Relaxed point defects in Sr2Zr3O8 (C2/m)

Each is one defect in a periodic cell, named by the atoms that it adds and removes. Nearby atoms may have rearranged, and its site needn't be the most stable one. Unless it was free, the lattice is the bulk crystal's, which may come from another functional.

One interstitial O atom (O81Sr20Zr30, charge -2), relaxed in r2SCAN:
131
Lattice="9.92 -6.5811 5.0804 9.92 6.5811 5.0804 -9.8007 -3.2905 10.3095" pbc="T T T"
O 0.367 -0.026 2.115
Zr 4.928 -1.601 2.557
Zr 4.956 1.538 2.563
O 3.638 -0.01 2.811
Sr 7.671 -3.289 4.235
Sr 7.568 3.288 4.336
O 5.59 -1.889 4.448
Sr 1.703 -0.058 4.357
O 5.589 -4.693 4.45
O -0.503 -1.449 4.6
O 5.397 1.844 4.576
Zr 9.886 -6.583 5.109
Zr -1.94 -0.009 5.153
Zr 4.291 -3.294 5.411
O 8.476 1.412 5.647
O 8.512 -5.127 5.689
O 2.627 -1.899 5.711
O -3.388 -1.441 5.7
O 8.531 -1.45 5.665
O 2.485 1.884 5.657
O 8.455 5.169 5.673
Sr 0.488 -3.292 5.968
Sr 6.166 -0.114 6.058
O 4.893 -4.502 7.031
O 4.895 -2.084 7.031
O -1.607 -0.003 7.245
O 10.304 0.029 7.165
O 4.238 3.291 7.218
O 10.249 3.295 7.404
O -1.584 -3.285 7.476
O 10.331 -3.293 7.453
O 4.318 0.327 7.645
Zr 14.844 1.6 7.641
Zr 8.944 1.73 7.648
Zr 3.125 -5.162 7.682
Zr 9.005 -4.851 7.682
Zr -2.912 -1.732 7.714
Zr 9.02 -1.723 7.661
Zr 14.868 -1.541 7.65
Zr 3.126 -1.419 7.675
Zr 2.868 1.64 7.707
Zr 8.933 4.846 7.67
O 1.633 0.036 7.863
O 13.551 0.01 7.892
O 7.617 3.284 7.888
O -4.224 -3.292 7.956
O 7.753 -3.28 7.967
O 1.916 -3.29 8.1
O 13.547 -3.292 8.106
O 7.662 -0.005 8.132
O 13.612 3.29 8.133
O 7.65 -6.572 8.154
Sr 5.675 -3.291 9.218
Sr -0.269 0.011 9.447
Sr 11.625 0.059 9.44
Sr 5.604 3.292 9.381
Sr -6.191 -3.292 9.493
O -2.44 -5.16 9.696
O 9.445 -5.193 9.688
O 3.507 -4.733 9.71
O 3.509 -1.84 9.706
O 15.314 -1.849 9.659
O -2.443 -1.423 9.722
O 9.454 -1.381 9.67
O 9.424 1.449 9.662
O 3.375 1.89 9.759
Zr 2.096 -3.283 10.185
Zr 13.872 -3.295 10.199
Zr 7.982 0.011 10.215
O 12.415 -1.881 10.739
O 6.551 -1.425 10.748
O 6.544 -5.159 10.768
O 0.634 -4.708 10.779
O 0.619 -1.871 10.785
O 6.536 1.442 10.763
O 12.547 1.899 10.794
O -5.33 -1.42 10.852
O 0.516 1.855 10.877
Sr 4.357 -6.61 11.009
Sr 10.232 -3.285 10.983
Sr 4.348 0.029 11.016
Sr -1.579 -3.302 11.07
Sr 16.083 0.111 11.146
O -3.499 -6.582 12.31
O 2.417 -3.283 12.324
O 8.322 0.005 12.305
O -3.525 0.001 12.385
O 2.353 3.283 12.392
O -3.556 -3.285 12.548
O 8.288 -3.296 12.52
O 2.404 -6.596 12.572
O 2.367 0.016 12.56
Zr 1.065 -8.13 12.85
Zr 1.122 -5.006 12.786
Zr 6.974 -4.849 12.777
Zr 6.981 -1.733 12.758
Zr 1.089 -1.57 12.796
Zr 12.797 -1.641 12.791
O 14.245 -0.325 12.757
Zr 7.015 1.734 12.777
O 11.555 -0.038 12.94
Zr 1.029 1.543 12.861
O -0.212 -6.546 13.044
O 5.674 -3.288 13.04
O -0.25 -0.036 13.108
O 5.678 0.008 13.23
O 5.671 -6.589 13.27
O -0.233 -3.299 13.28
O 11.453 -3.289 13.308
Sr 9.652 -0.011 14.526
Sr 3.733 -3.289 14.57
O 7.458 -5.154 14.789
O 1.564 -4.71 14.807
O 1.558 -1.868 14.81
O 13.296 -1.903 14.848
O 7.464 -1.426 14.761
O 1.539 -8.443 14.852
O 1.531 1.859 14.855
Zr 6.017 -0.002 15.344
Zr 6.031 -6.58 15.378
Zr 0.104 -3.287 15.377
Zr 11.897 -3.298 15.4
O 4.593 -5.16 15.933
O 10.452 -1.858 15.949
O 4.583 -1.415 15.899
O 4.58 1.413 15.897
Sr 2.434 -6.572 16.194
Sr 8.301 -3.279 16.169
Sr 2.414 -0.008 16.214
O 6.355 -3.298 17.646
O 9.643 -3.281 18.419
